Relaxed surfaces of Nd2W2C3 (C2/m)

Miller indices refer to the conventional cell with roughly a = 12.3 Å, b = 3.4 Å, c = 5.9 Å, beta = 115.3°. A slab's termination, or an adsorbate's site, needn't be the most stable one. Unless it was free, the lattice is the bulk crystal's, which may come from another functional.

A (20-1) slab (9 C, 6 Nd and 6 W atoms), relaxed in r2SCAN:
21
Lattice="3.3963 0 0 1.6982 6.4321 0 0 0 29.8413" pbc="T T F"
Nd 3.396 6.393 8.057
C 3.396 3.95 8.776
C 3.396 0.011 9.825
W 3.396 2.113 9.804
W 1.698 4.369 9.793
C 1.698 2.535 10.927
Nd 1.698 0.18 11.88
Nd 3.396 3.269 12.867
C 3.396 0.918 13.811
W 1.698 1.389 14.947
C 1.698 3.44 14.921
W 1.698 5.492 14.894
C 3.397 5.962 16.031
Nd 3.397 3.611 16.974
Nd 3.396 0.268 17.961
C 1.699 4.346 18.915
C 1.698 0.437 20.016
W 1.699 2.511 20.049
W 3.397 4.767 20.037
C 3.397 2.93 21.065
Nd 3.397 0.487 21.784

A (31-1) slab (15 C, 10 Nd and 10 W atoms), relaxed in r2SCAN:
35
Lattice="6.6525 0 0 -2.0259 6.5097 0 0 0 26.5914" pbc="T T F"
Nd 0.609 2.54 8.119
W 0.039 6.212 8.097
C -2.001 6.442 8.14
Nd 3.958 3.877 8.163
C 1.744 5.129 8.177
C 2.918 1.46 8.265
W 4.753 0.387 8.647
W 2.835 1.717 10.378
C 4.688 0.565 10.682
C 0.864 2.098 10.696
Nd 1.465 4.678 10.738
C 3.744 3.574 10.759
Nd -1.721 5.928 10.799
W 5.536 2.426 11.079
W 3.718 3.728 12.898
C 5.523 2.599 13.178
Nd 4.366 0.199 13.274
Nd 1.128 1.458 13.317
C 1.734 4.084 13.296
C 4.598 5.568 13.414
W -0.25 4.439 13.693
W 4.584 5.741 15.512
Nd 5.188 2.239 15.793
C -0.276 4.594 15.832
C 0.806 1.093 15.91
Nd 2.003 3.489 15.853
C 2.603 6.07 15.895
W 0.633 6.451 16.214
W 0.741 1.27 17.945
C 2.576 0.197 18.327
C 1.724 3.038 18.414
Nd -0.49 4.29 18.428
C 5.469 1.725 18.452
W 3.429 1.956 18.494
Nd 2.859 5.627 18.473

A (001) slab (9 C, 6 Nd and 6 W atoms), relaxed in r2SCAN with the first 9 atoms held:
21
Lattice="3.3963 0 0 1.6982 6.1505 0 0 0 30.5019" pbc="T T F"
Nd 1.698 0.749 12.078
C 3.396 2.553 13.092
Nd 1.698 4.357 14.106
C 1.698 0.223 14.561
W 3.396 1.43 14.808
W 1.698 0.078 16.707
C 3.396 1.284 16.955
Nd 1.698 3.302 17.41
C 3.396 5.106 18.424
Nd 1.698 2.422 8.702
C 3.396 4.571 9.093
W 1.698 5.495 9.749
C 3.396 1.375 10.106
W 3.396 3.494 11.279
C 1.698 4.799 11.649
Nd 3.396 0.732 19.425
C 1.698 2.773 19.884
W 3.396 4.025 20.147
W 1.698 2.58 21.889
C 3.396 3.652 22.356
Nd 1.698 5.575 22.687

A (110) slab (12 C, 8 Nd and 8 W atoms), relaxed in r2SCAN:
28
Lattice="5.9115 0 0 -2.656 5.8015 0 0 0 27.8142" pbc="T T F"
Nd 4.262 0.7 7.817
C 0.4 2.02 8.394
W 2.084 3.033 8.802
C 3.09 4.814 8.967
W 1.018 0.568 9.647
C 2.955 1.566 9.858
Nd -0.988 3.209 10.199
Nd 1.511 5.396 11.057
C 0.284 1.104 11.475
W 2.189 2.124 11.779
C 3.277 3.789 12.292
W -1.582 5.455 12.798
C 2.941 0.706 13.117
Nd -0.938 2.174 13.522
Nd 1.537 4.458 14.292
C 0.314 0.125 14.697
W 2.181 1.177 15.017
C 3.234 2.843 15.523
W -1.59 4.508 16.035
C 0.315 5.528 16.34
Nd 5 1.236 16.757
Nd 1.588 3.423 17.615
C 3.556 5.067 17.956
W 2.237 0.263 18.167
C 3.421 1.818 18.848
W -1.484 3.599 19.012
C 0.2 4.612 19.421
Nd 4.905 0.131 19.997
